Relaxed surfaces of HfTaN (P4/nmm)

Miller indices refer to the conventional cell with roughly a = 3.3 Å, c = 7.8 Å. A slab's termination, or an adsorbate's site, needn't be the most stable one. Unless it was free, the lattice is the bulk crystal's, which may come from another functional.

A (001) slab with CO added as an adsorbate (CHf8N8OTa8), relaxed in RPBE with the first 12 atoms held:
26
Lattice="6.676 0 0 0 6.676 0 0 0 20.7043" pbc="T T F"
N 0.835 0.835 6.215
N 4.173 0.835 6.215
N 0.835 4.173 6.215
N 4.173 4.173 6.215
Hf 2.504 2.504 6.472
Hf 5.842 2.504 6.472
Hf 2.504 5.842 6.472
Hf 5.842 5.842 6.472
Ta 0.835 0.835 8.422
Ta 4.173 0.835 8.422
Ta 0.835 4.173 8.422
Ta 4.173 4.173 8.422
Ta 2.494 2.494 9.801
Ta 5.851 2.494 9.801
Ta 2.494 5.851 9.801
Ta 5.851 5.851 9.801
Hf 0.834 0.834 11.839
Hf 4.171 0.835 11.754
Hf 0.835 4.172 11.754
Hf 4.173 4.173 11.762
N 2.537 2.537 11.988
N 5.808 2.537 11.988
N 2.537 5.808 11.987
N 5.808 5.807 11.987
C 0.836 0.821 14.125
O 0.839 0.808 15.282
